Relaxed structures from a DFT study of a Ga dangling bond (backed by two As and one O) near the interface of Al2O3 on Ga-terminated GaAs(001)

They can include metastable forms and reference structures, such as a clean host or a free molecule. Learned potentials proposed many of the starting structures, and made any amorphous part.

A reaction's end (Al56As48Ga56H3O95, charge +1), relaxed in r2SCAN:
258
Lattice="11.3358 0 0 0 11.3358 0 -0.0466 0.1965 31.2178" pbc="T T T"
Ga 11.168 10.901 0.091
Ga 8.141 2.752 0.245
O 1.691 4.017 0.25
Ga 8.622 8.661 0.157
Ga 2.576 8.763 0.22
Ga 5.81 5.542 0.289
Ga 5.258 0.469 0.485
H 1.028 0.976 0.789
Ga 2.961 3.001 0.991
As 9.783 4.312 1.364
As 1.258 7.125 1.471
As 7.055 7.272 1.497
As 4.104 10.028 1.668
As 9.848 9.986 1.811
As 6.948 1.473 1.865
As 4.427 4.525 1.971
As 1.474 1.525 2.149
Ga 8.449 5.748 2.931
Ga 11.136 3.076 3.041
Ga 5.606 8.61 3.018
Ga 2.701 5.859 3.063
Ga 11.326 8.485 3.085
Ga 8.418 0.088 3.217
Ga 5.701 2.974 3.338
Ga 2.849 11.253 3.331
As 9.84 1.577 4.52
As 1.331 4.372 4.476
As 9.845 7.115 4.463
As 4.164 7.24 4.483
As 6.998 9.965 4.537
As 4.202 1.506 4.616
As 7.133 4.436 4.58
As 1.317 9.91 4.601
Ga 11.259 0.105 5.929
Ga 5.592 5.806 5.913
Ga 11.267 5.759 5.944
Ga 8.442 8.539 5.926
Ga 5.628 0.083 6.005
Ga 2.733 2.941 5.959
Ga 8.467 2.96 6.001
Ga 2.786 8.576 6.01
As 4.188 4.366 7.326
As 9.85 10.001 7.322
As 1.336 1.5 7.364
As 7.04 1.528 7.378
As 9.881 4.352 7.396
As 1.348 7.162 7.379
As 7.007 7.174 7.369
As 4.191 10.011 7.395
Ga 2.764 0.088 8.802
Ga 8.459 0.084 8.766
Ga 5.589 2.941 8.777
Ga 11.264 2.911 8.803
Ga 8.426 5.749 8.794
Ga 2.785 5.761 8.78
Ga 5.609 8.597 8.807
Ga 11.273 8.61 8.784
As 4.191 1.508 10.187
As 9.852 1.48 10.211
As 1.366 4.335 10.157
As 7.009 4.335 10.215
As 4.176 7.192 10.209
As 9.837 7.191 10.178
As 1.355 10.007 10.23
As 7.046 10.023 10.176
Ga 11.292 5.77 11.548
Ga 5.633 0.088 11.595
Ga 2.748 2.917 11.578
Ga 8.4 2.865 11.631
Ga 5.603 5.791 11.623
Ga 8.431 8.607 11.617
Ga 11.282 0.096 11.661
Ga 2.771 8.591 11.684
As 9.891 4.316 12.914
As 4.143 4.346 12.951
As 1.322 7.127 13.046
As 6.981 7.255 13.042
As 4.252 10.036 13.038
As 1.373 1.536 13.05
As 6.988 1.458 13.098
As 9.871 9.976 13.051
Ga 8.482 5.759 14.236
Ga 2.88 0.162 14.431
Ga 5.483 2.946 14.399
Ga 11.269 2.986 14.435
Ga 2.769 5.699 14.444
Ga 11.302 8.588 14.497
Ga 8.426 11.314 14.496
Ga 5.54 8.608 14.598
As 6.987 4.441 15.566
As 9.865 1.492 15.792
As 9.829 7.041 15.812
As 1.578 9.969 15.77
As 1.351 4.313 15.948
As 3.997 7.185 15.891
As 4.115 1.643 15.981
As 7.08 9.952 16.082
Ga 8.214 2.892 16.879
Ga 0.216 0.192 16.962
Ga 5.616 5.811 17.036
Ga 5.806 0.395 17.217
Ga 0.156 5.978 17.312
Ga 8.205 8.015 17.335
Ga 2.374 2.717 17.591
Ga 2.642 8.576 17.674
O 6.984 1.779 17.875
O 6.663 7.152 17.94
O 0.897 7.68 17.889
H 5.03 4.742 18.031
O 1.283 1.236 18.176
O 8.697 3.696 18.443
O 11.158 10.41 18.417
O 4.31 8.391 18.638
O 4.78 11.226 18.683
Al 11.1 8.703 18.799
O 11.247 5.087 18.914
O 9.424 8.004 18.85
O 2.821 3.881 18.985
O 2.309 9.978 19.206
Al 7.538 2.432 19.489
Al 5.819 7.618 19.527
Al 1.112 11.29 19.543
Al 10.022 3.875 19.664
Al 4.009 9.748 19.779
Al 5.206 0.785 20.1
O 6.383 3.776 20.071
Al 4.384 4.04 20.064
Al 1.381 4.749 20.106
O 4.923 6.061 20.208
O 6.918 0.752 20.31
O 9.126 2.309 20.303
O 0.334 3.168 20.334
O 1.88 6.598 20.263
O 7.34 6.911 20.391
O 6.066 9.303 20.435
Al 8.881 7.685 20.571
O -0.024 8.596 20.578
O 4.349 2.228 20.684
Al 7.229 5.199 20.792
O 10.895 11.281 20.766
O 9.043 4.914 20.851
O 1.854 0.881 20.991
Al 3.465 6.694 21.019
O 8.733 9.364 21.107
O 3.817 8.447 21.159
Al 7.33 10.499 21.192
O 4.278 11.012 21.181
Al 9.735 1.127 21.345
O 3.08 4.653 21.253
Al 0.578 7.073 21.394
O 0.314 5.291 21.646
Al 10.401 9.801 21.581
Al 0.895 2.207 21.651
Al 3.384 1.184 21.815
O 9.886 7.135 22.045
O 8.568 0.241 22.222
Al 5.015 9.28 22.231
Al 9.994 5.261 22.381
O 6.755 5.206 22.512
O 10.769 1.844 22.613
O 2.163 2.739 22.802
O 6.468 10.329 22.837
O 3.544 6.543 22.896
Al 2.973 4.481 23.009
O 1.053 7.684 23.006
O 6.03 7.872 23.023
O 6.677 2.105 23.25
O 9.023 3.854 23.308
Al 5.388 6.184 23.305
O 10.742 9.683 23.32
O 3.981 0.852 23.458
Al 7.232 3.793 23.488
O 4.621 4.359 23.603
O 3.724 9.405 23.601
Al 7.654 0.348 23.745
Al 10.649 7.619 23.811
Al 2.655 7.912 23.767
Al 9.841 2.454 23.994
O 10.635 5.824 24.021
Al 7.129 8.864 24.071
O 1.485 0.69 24.27
Al 5.334 1.626 24.261
O 2.025 4.438 24.543
Al 0.372 10.672 24.458
Al 3.074 10.893 24.453
Al 1.537 2.568 24.593
O 8.235 10.192 24.569
O 8.765 7.808 24.678
O 8.756 1.397 24.838
O 11.157 3.078 24.959
O 1.751 9.696 25.011
O 6.808 4.204 25.139
O 5.29 6.276 25.064
O 6.413 0.501 25.208
Al 4.993 4.45 25.386
Al 10.871 4.8 25.388
O 4.683 2.645 25.516
O 2.329 7.179 25.45
Al 9.472 9.381 25.492
O 11.011 8.161 25.568
O 6.105 8.952 25.613
O 10.6 10.776 25.815
O 3.976 11.388 25.944
Al 2.244 5.458 25.993
Al 1.332 8.454 26.204
O 9.392 5.123 26.328
Al 5.848 7.327 26.323
Al 7.78 1.159 26.407
O 2.031 2.305 26.361
Al 5.639 10.52 26.356
Al 8.965 7.093 26.485
Al 3.703 1.729 26.597
O 3.746 4.861 26.648
Al 7.597 4.569 26.682
O 0.629 5.23 26.732
O 7.338 6.5 26.804
O 7.922 2.788 27.041
O 8.873 8.912 27.097
Al 10.529 11.088 27.536
O 4.603 7.218 27.57
O 6.662 11.5 27.617
Al 0.864 2.295 27.746
O 2.087 9.005 27.735
O 9.063 0.68 27.804
O 6.062 4.525 27.798
O 4.832 9.83 27.847
O 0.7 0.548 28.003
O 10.679 3.155 27.985
O 9.949 6.912 27.989
Al 10.415 5.17 28.084
O 4.343 1.682 28.22
Al 4.524 5.522 28.252
Al 9.016 2.665 28.424
Al 3.75 8.528 28.372
O 10.997 9.714 28.522
Al 9.658 8.539 28.746
O 8.658 4.514 28.77
Al 4.847 11.32 28.751
Al 1.447 10.348 28.864
O 1.844 2.815 29.114
O 3.115 5.298 29.2
Al 7.69 11.465 29.208
Al 6.979 4.884 29.272
O 3.025 11.28 29.292
Al 3.13 1.711 29.531
O 0.128 5.351 29.569
O 5.741 6.092 29.705
O 8.436 9.861 29.738
Al 1.724 4.544 29.795
O 8.297 1.849 29.88
O 3.509 8.442 30.051
O 6.006 11.461 30.085
H 10.721 0.899 30.346
O 9.785 7.731 30.465
O 1.166 10.08 30.655
O 6.886 4.231 30.904
O 3.9 1.958 31.079
Ga 10.859 6.255 31.116

A reaction's end (Al56As48Ga56H3O95, charge +1), relaxed in r2SCAN:
258
Lattice="11.3358 0 0 0 11.3358 0 -0.0466 0.1965 31.2178" pbc="T T T"
Ga 7.749 2.474 0.109
Ga 8.671 8.696 0.152
Ga 2.573 8.834 0.219
O 1.701 4.061 0.252
Ga 5.784 5.556 0.308
Ga 0.134 11.271 0.305
Ga 5.201 0.396 0.476
H 9.239 3.455 0.843
Ga 2.861 2.902 0.977
As 1.289 7.178 1.495
As 7.072 7.284 1.495
As 10.055 4.546 1.606
As 4.077 10.027 1.736
As 9.909 10.059 1.723
As 1.346 1.333 1.923
As 4.367 4.458 1.923
As 6.877 1.376 1.95
Ga 8.439 5.835 3.011
Ga 5.624 8.612 3.029
Ga 11.322 2.949 3.118
Ga 2.726 5.856 3.057
Ga 11.308 8.557 3.069
Ga 8.503 11.352 3.223
Ga 2.785 0.022 3.322
Ga 5.669 3.011 3.347
As 9.851 1.572 4.534
As 1.388 4.381 4.514
As 4.18 7.238 4.484
As 9.873 7.174 4.496
As 4.207 1.522 4.63
As 7.138 4.44 4.584
As 1.329 9.934 4.605
As 7.013 9.971 4.55
Ga 11.27 0.105 5.947
Ga 5.602 5.812 5.926
Ga 11.284 5.768 5.947
Ga 5.636 0.093 6.005
Ga 2.77 2.956 5.996
Ga 8.479 2.964 6.006
Ga 2.793 8.585 6.001
Ga 8.453 8.564 5.96
As 1.349 1.509 7.374
As 7.049 1.535 7.383
As 4.215 4.38 7.357
As 9.892 4.362 7.395
As 1.364 7.172 7.382
As 7.018 7.181 7.38
As 4.201 10.016 7.392
As 9.862 10.017 7.351
Ga 2.774 0.092 8.805
Ga 8.467 0.098 8.78
Ga 5.609 2.947 8.794
Ga 11.274 2.92 8.807
Ga 2.796 5.775 8.792
Ga 8.437 5.754 8.8
Ga 5.615 8.606 8.811
Ga 11.287 8.614 8.794
As 4.201 1.511 10.191
As 9.863 1.492 10.22
As 1.375 4.344 10.161
As 7.025 4.342 10.228
As 4.185 7.203 10.219
As 9.847 7.196 10.184
As 1.367 10.013 10.237
As 7.052 10.03 10.181
Ga 5.64 0.092 11.601
Ga 2.755 2.92 11.579
Ga 8.411 2.872 11.642
Ga 5.612 5.797 11.628
Ga 11.3 5.774 11.553
Ga 8.439 8.612 11.619
Ga 11.29 0.102 11.664
Ga 2.779 8.598 11.693
As 9.9 4.322 12.921
As 4.15 4.35 12.951
As 1.328 7.132 13.05
As 6.988 7.261 13.045
As 4.26 10.041 13.045
As 1.38 1.541 13.052
As 6.995 1.462 13.102
As 9.878 9.982 13.052
Ga 8.488 5.764 14.238
Ga 2.885 0.167 14.433
Ga 5.487 2.949 14.399
Ga 11.276 2.989 14.439
Ga 2.774 5.701 14.443
Ga 11.306 8.591 14.498
Ga 8.432 11.316 14.498
Ga 5.546 8.611 14.6
As 6.992 4.444 15.564
As 9.869 1.495 15.793
As 9.833 7.045 15.813
As 1.581 9.971 15.768
As 1.357 4.316 15.949
As 4.001 7.186 15.889
As 4.119 1.647 15.981
As 7.086 9.954 16.083
Ga 8.216 2.894 16.876
Ga 0.218 0.191 16.961
Ga 5.618 5.812 17.033
Ga 5.808 0.394 17.212
Ga 0.158 5.978 17.311
Ga 8.207 8.015 17.335
Ga 2.376 2.716 17.59
Ga 2.643 8.574 17.668
O 6.986 1.78 17.87
O 6.664 7.152 17.937
O 0.9 7.68 17.887
H 5.03 4.745 18.027
O 1.284 1.235 18.175
O 8.695 3.698 18.442
O 11.157 10.408 18.414
O 4.309 8.387 18.632
O 4.78 11.223 18.676
O 9.427 8 18.849
Al 11.102 8.701 18.798
O 11.245 5.087 18.913
O 2.822 3.881 18.982
O 2.308 9.976 19.203
Al 7.537 2.431 19.484
Al 5.817 7.614 19.524
Al 1.111 11.287 19.541
Al 10.021 3.873 19.661
Al 4.009 9.746 19.771
Al 5.205 0.783 20.092
O 6.381 3.774 20.068
Al 4.381 4.04 20.062
Al 1.38 4.747 20.105
O 4.918 6.059 20.208
O 6.917 0.748 20.302
O 9.125 2.305 20.296
O 0.333 3.166 20.328
O 1.874 6.597 20.262
O 7.339 6.906 20.387
O 6.065 9.299 20.425
Al 8.881 7.678 20.567
O -0.024 8.594 20.577
O 4.347 2.225 20.678
O 9.042 4.909 20.849
Al 7.228 5.195 20.789
O 10.894 11.276 20.762
O 1.851 0.88 20.988
Al 3.459 6.695 21.016
O 8.731 9.356 21.103
O 3.074 4.65 21.249
O 3.816 8.446 21.152
Al 7.328 10.493 21.181
O 4.278 11.009 21.173
Al 9.733 1.122 21.337
Al 0.573 7.069 21.394
Al 0.892 2.207 21.648
O 0.315 5.285 21.649
Al 10.397 9.796 21.578
Al 3.383 1.177 21.805
O 9.887 7.127 22.041
O 8.566 0.234 22.211
Al 5.011 9.277 22.225
Al 9.993 5.255 22.38
O 6.751 5.204 22.509
O 10.765 1.842 22.606
O 2.152 2.741 22.803
O 6.466 10.325 22.827
O 3.534 6.544 22.893
Al 2.959 4.482 23.004
O 1.047 7.678 23.008
O 6.026 7.868 23.015
O 6.67 2.105 23.236
O 9.017 3.851 23.306
Al 5.379 6.182 23.296
O 10.736 9.677 23.317
O 3.975 0.847 23.448
Al 7.226 3.79 23.481
O 4.611 4.359 23.588
O 3.72 9.401 23.595
Al 7.647 0.338 23.73
Al 10.646 7.611 23.81
Al 2.646 7.911 23.774
Al 9.837 2.45 23.986
O 10.631 5.816 24.021
Al 7.127 8.855 24.063
Al 5.328 1.624 24.246
O 1.482 0.684 24.266
Al 3.067 10.888 24.443
O 2.022 4.436 24.548
Al 0.371 10.664 24.451
Al 1.532 2.564 24.593
O 8.228 10.187 24.563
O 8.761 7.801 24.667
O 8.751 1.387 24.82
O 11.151 3.072 24.956
O 1.748 9.685 25.006
O 6.792 4.201 25.131
O 5.277 6.273 25.057
O 6.403 0.496 25.19
Al 4.977 4.447 25.367
Al 10.866 4.793 25.389
O 4.669 2.642 25.5
O 2.323 7.176 25.46
Al 9.47 9.375 25.481
O 11.005 8.152 25.567
O 6.098 8.943 25.601
O 10.6 10.768 25.806
O 3.969 11.381 25.932
Al 2.241 5.455 25.999
Al 1.324 8.454 26.214
O 9.383 5.113 26.327
Al 5.838 7.322 26.317
Al 5.625 10.509 26.338
Al 7.778 1.143 26.383
O 2.025 2.298 26.36
Al 8.957 7.087 26.48
Al 3.698 1.721 26.585
O 3.749 4.855 26.648
Al 7.586 4.559 26.669
O 0.622 5.222 26.737
O 7.329 6.491 26.795
O 7.915 2.776 27.015
O 8.867 8.902 27.081
Al 10.536 11.079 27.528
O 4.606 7.213 27.577
O 6.661 11.47 27.584
O 2.074 8.999 27.749
O 9.064 0.666 27.773
Al 0.864 2.288 27.753
O 6.073 4.523 27.817
O 4.816 9.818 27.829
O 0.695 0.545 28.008
O 10.676 3.144 27.985
O 9.926 6.9 27.993
Al 10.407 5.161 28.089
O 4.348 1.669 28.203
Al 4.531 5.517 28.249
Al 9.01 2.638 28.391
Al 3.736 8.521 28.376
O 10.997 9.696 28.502
Al 9.648 8.54 28.737
Al 4.813 11.298 28.743
O 8.667 4.485 28.776
Al 1.413 10.346 28.899
O 1.855 2.826 29.11
Al 7.662 11.383 29.149
O 3.122 5.313 29.197
Al 7.004 4.913 29.272
O 3.016 11.283 29.282
Al 3.137 1.713 29.518
O 0.135 5.362 29.567
O 5.758 6.098 29.724
O 8.405 9.805 29.69
O 8.203 1.775 29.794
Al 1.735 4.552 29.794
O 3.506 8.466 30.061
O 5.986 11.418 30.072
H 10.77 0.989 30.402
O 9.809 7.739 30.459
O 1.168 10.151 30.695
O 6.92 4.239 30.906
O 3.937 1.955 31.051
Ga 10.952 6.347 31.087

A reaction's end (Al56As48Ga56H3O95, charge +1), relaxed in r2SCAN:
258
Lattice="11.3358 0 0 0 11.3358 0 -0.0466 0.1965 31.2178" pbc="T T T"
Ga 0.498 0.215 0.148
Ga 8.583 8.644 0.103
Ga 2.588 8.829 0.23
Ga 8.159 2.747 0.254
O 1.685 4.034 0.252
Ga 5.783 5.495 0.3
Ga 5.272 0.476 0.479
Ga 2.891 2.927 0.977
H 10.361 11.023 1.158
As 9.802 4.302 1.367
As 1.256 7.164 1.451
As 7.039 7.25 1.494
As 4.117 10.053 1.693
As 6.949 1.477 1.877
As 9.649 9.896 1.917
As 1.391 1.375 2.013
As 4.367 4.47 1.957
Ga 8.454 5.737 2.923
Ga 11.176 3.005 3.001
Ga 2.68 5.854 3.044
Ga 5.59 8.595 3.02
Ga 0.015 8.505 3.098
Ga 8.315 0.078 3.319
Ga 5.689 2.982 3.337
Ga 2.837 11.308 3.332
As 9.832 1.563 4.515
As 1.312 4.356 4.452
As 9.836 7.128 4.451
As 4.146 7.223 4.476
As 4.201 1.52 4.63
As 7.128 4.44 4.575
As 1.325 9.934 4.606
As 6.922 9.938 4.602
Ga 11.244 0.105 5.937
Ga 5.581 5.802 5.913
Ga 11.255 5.751 5.925
Ga 8.43 8.533 5.942
Ga 5.582 0.087 6.045
Ga 2.72 2.951 5.952
Ga 8.462 2.958 5.993
Ga 2.775 8.569 6.006
As 4.178 4.365 7.328
As 9.841 9.997 7.328
As 1.326 1.504 7.363
As 7.033 1.528 7.38
As 9.869 4.354 7.39
As 1.335 7.153 7.369
As 6.994 7.166 7.377
As 4.159 10.003 7.417
Ga 2.739 0.088 8.813
Ga 8.45 0.085 8.769
Ga 5.581 2.941 8.778
Ga 11.255 2.914 8.8
Ga 8.415 5.744 8.797
Ga 2.775 5.762 8.779
Ga 5.598 8.595 8.813
Ga 11.264 8.602 8.783
As 4.182 1.506 10.187
As 9.845 1.481 10.212
As 1.358 4.336 10.157
As 7 4.332 10.22
As 4.165 7.19 10.213
As 9.828 7.187 10.18
As 1.338 10.002 10.237
As 7.037 10.022 10.178
Ga 11.285 5.769 11.55
Ga 5.625 0.087 11.597
Ga 2.741 2.917 11.578
Ga 8.393 2.864 11.633
Ga 5.595 5.79 11.626
Ga 8.424 8.606 11.617
Ga 11.27 0.096 11.664
Ga 2.763 8.591 11.687
As 9.884 4.315 12.916
As 1.367 1.535 13.05
As 4.136 4.345 12.952
As 1.315 7.126 13.049
As 6.974 7.254 13.044
As 4.246 10.035 13.04
As 6.981 1.456 13.099
As 9.862 9.975 13.054
Ga 8.478 5.76 14.238
Ga 2.875 0.163 14.432
Ga 5.478 2.946 14.4
Ga 11.264 2.985 14.436
Ga 2.764 5.699 14.445
Ga 11.297 8.589 14.499
Ga 8.42 11.313 14.498
Ga 5.535 8.608 14.6
As 6.984 4.44 15.567
As 9.861 1.49 15.792
As 9.827 7.041 15.813
As 1.575 9.969 15.77
As 1.347 4.312 15.949
As 3.994 7.183 15.894
As 4.112 1.644 15.981
As 7.077 9.952 16.084
Ga 8.214 2.894 16.879
Ga 0.216 0.193 16.963
Ga 5.615 5.811 17.038
Ga 5.806 0.397 17.215
Ga 0.156 5.98 17.312
Ga 8.205 8.016 17.336
Ga 2.374 2.719 17.592
Ga 2.644 8.576 17.675
O 6.984 1.782 17.877
O 6.664 7.151 17.94
O 0.898 7.682 17.889
H 5.032 4.741 18.034
O 1.283 1.238 18.176
O 8.701 3.696 18.443
O 11.159 10.412 18.417
O 4.314 8.394 18.636
O 4.783 11.227 18.682
Al 11.101 8.705 18.799
O 11.25 5.089 18.915
O 9.426 8.006 18.85
O 2.823 3.884 18.985
O 2.311 9.98 19.206
Al 7.543 2.434 19.49
Al 5.822 7.62 19.528
Al 1.115 11.293 19.543
Al 10.027 3.877 19.664
Al 4.012 9.751 19.777
Al 5.212 0.786 20.098
O 6.389 3.78 20.073
Al 4.39 4.045 20.061
Al 1.386 4.752 20.105
O 4.928 6.064 20.208
O 6.924 0.754 20.309
O 9.131 2.311 20.303
O 0.339 3.171 20.334
O 1.885 6.602 20.261
O 7.346 6.913 20.391
O 6.073 9.306 20.434
Al 8.886 7.687 20.572
O -0.02 8.599 20.577
O 4.355 2.231 20.68
Al 7.237 5.201 20.793
O 10.901 11.284 20.766
O 9.051 4.916 20.851
O 1.86 0.884 20.989
Al 3.47 6.697 21.018
O 8.739 9.366 21.108
O 3.824 8.45 21.157
Al 7.337 10.502 21.192
O 4.284 11.014 21.178
Al 9.743 1.131 21.344
O 3.087 4.656 21.252
Al 0.584 7.076 21.392
O 0.322 5.294 21.646
Al 10.406 9.804 21.581
Al 0.903 2.212 21.652
Al 3.391 1.186 21.811
O 9.893 7.136 22.045
O 8.577 0.244 22.221
Al 5.024 9.282 22.227
Al 10.002 5.263 22.381
O 6.768 5.211 22.515
O 10.778 1.846 22.614
O 2.172 2.743 22.802
O 6.476 10.333 22.836
O 3.55 6.548 22.896
Al 2.982 4.486 23.007
O 1.059 7.687 23.004
O 6.04 7.875 23.019
O 6.689 2.11 23.246
O 9.033 3.857 23.31
Al 5.396 6.188 23.303
O 10.749 9.688 23.32
O 3.991 0.853 23.452
Al 7.242 3.797 23.49
O 4.633 4.369 23.596
O 3.735 9.407 23.598
Al 7.665 0.351 23.744
Al 10.658 7.62 23.81
Al 2.661 7.918 23.767
Al 9.852 2.457 23.995
O 10.644 5.825 24.021
Al 7.14 8.865 24.067
O 1.497 0.694 24.271
Al 5.344 1.628 24.252
Al 3.085 10.894 24.447
O 2.038 4.44 24.545
Al 0.382 10.677 24.455
Al 1.549 2.572 24.594
O 8.243 10.196 24.567
O 8.775 7.812 24.675
O 8.766 1.4 24.839
O 11.169 3.081 24.96
O 1.761 9.696 25.001
O 6.816 4.205 25.142
O 5.299 6.28 25.063
O 6.423 0.507 25.206
Al 5.001 4.455 25.381
Al 10.88 4.802 25.389
O 4.684 2.651 25.498
O 2.338 7.183 25.451
Al 9.485 9.386 25.485
O 11.021 8.164 25.564
O 6.116 8.953 25.609
O 10.613 10.779 25.814
O 3.988 11.388 25.938
Al 2.255 5.462 25.993
Al 1.341 8.46 26.202
O 9.401 5.123 26.331
Al 5.857 7.33 26.324
Al 5.651 10.52 26.347
Al 7.793 1.163 26.408
O 2.042 2.305 26.364
Al 8.975 7.099 26.483
Al 3.717 1.731 26.584
O 3.759 4.866 26.648
Al 7.606 4.572 26.686
O 0.64 5.232 26.732
O 7.349 6.505 26.803
O 7.935 2.79 27.047
O 8.892 8.92 27.093
Al 10.539 11.078 27.54
O 4.617 7.224 27.578
O 6.671 11.504 27.614
Al 0.875 2.297 27.749
O 2.103 9.019 27.724
O 9.074 0.674 27.806
O 6.076 4.531 27.802
O 4.851 9.834 27.842
O 0.702 0.552 28.006
O 10.692 3.16 27.988
O 9.961 6.915 27.983
Al 10.424 5.174 28.083
O 4.393 1.708 28.194
Al 4.536 5.526 28.255
Al 9.03 2.668 28.431
Al 3.76 8.542 28.368
O 11.029 9.7 28.514
Al 9.681 8.542 28.742
Al 4.881 11.335 28.731
O 8.668 4.516 28.78
Al 1.457 10.357 28.863
O 1.863 2.82 29.115
O 3.124 5.3 29.2
O 3.049 11.315 29.248
Al 7.709 11.466 29.204
Al 6.986 4.879 29.283
Al 3.185 1.745 29.497
O 0.136 5.361 29.566
O 5.742 6.079 29.721
O 8.429 9.849 29.714
Al 1.73 4.555 29.798
O 8.321 1.843 29.887
O 3.48 8.48 30.043
O 6.024 11.466 30.081
H 10.813 1.071 30.367
O 9.777 7.725 30.459
O 1.206 10.215 30.686
O 6.885 4.208 30.908
O 3.933 1.97 31.055
Ga 10.858 6.255 31.116
